Relaxed surfaces of LaBi3O4Br4 (C2/m)

Miller indices refer to the conventional cell with roughly a = 11.2 Å, b = 11.2 Å, c = 8.0 Å, beta = 90.0°. A slab's termination, or an adsorbate's site, needn't be the most stable one. Unless it was free, the lattice is the bulk crystal's, which may come from another functional.

A (001) slab with H2O added as an adsorbate (Bi6Br8H2La2O9), relaxed in r2SCAN+rVV10 with the first 16 atoms held:
27
Lattice="7.9306 0 0 -0.0006 7.9306 0 0 0 21.2293" pbc="T T F"
Br 4.99 0.962 6.518
Br 0.962 4.99 6.518
Br 4.984 4.985 6.54
Br 0.973 0.973 6.56
La 6.942 6.942 8.006
Bi 2.971 2.971 8.155
Bi 6.938 2.972 8.17
Bi 2.972 6.939 8.17
O 3.027 1.014 9.341
O 1.013 3.027 9.341
O 6.888 1.043 9.365
O 4.933 2.997 9.365
O 2.997 4.934 9.365
O 6.916 4.904 9.388
O 1.042 6.888 9.365
O 4.903 6.917 9.388
Bi 4.96 0.987 10.534
Bi 0.987 4.959 10.534
Bi 4.963 4.965 10.581
La 0.984 0.983 10.783
Br 6.894 6.894 12.125
Br 3.012 3.01 12.177
Br 6.919 3.004 12.209
Br 3.004 6.914 12.207
O 0.971 0.964 13.483
H 1.834 0.717 13.838
H 0.758 1.832 13.845

A (001) slab with H2O added as an adsorbate (Bi6Br8H2La2O9), relaxed in r2SCAN+rVV10 with the first 16 atoms held:
27
Lattice="7.9306 0 0 -0.0006 7.9306 0 0 0 21.2293" pbc="T T F"
Br 4.99 0.962 6.518
Br 0.962 4.99 6.518
Br 4.984 4.985 6.54
Br 0.973 0.973 6.56
La 6.942 6.942 8.006
Bi 2.971 2.971 8.155
Bi 6.938 2.972 8.17
Bi 2.972 6.939 8.17
O 3.027 1.014 9.341
O 1.013 3.027 9.341
O 6.888 1.043 9.365
O 4.933 2.997 9.365
O 2.997 4.934 9.365
O 6.916 4.904 9.388
O 1.042 6.888 9.365
O 4.903 6.917 9.388
Bi 4.962 0.99 10.545
Bi 0.99 4.965 10.545
Bi 4.963 4.97 10.613
La 0.988 0.985 10.712
Br 6.98 6.977 12.138
Br 2.915 2.915 12.195
Br 6.988 2.912 12.219
Br 2.913 6.982 12.205
O 4.971 5.011 13.696
H 5.338 4.155 13.945
H 4.048 4.975 13.966
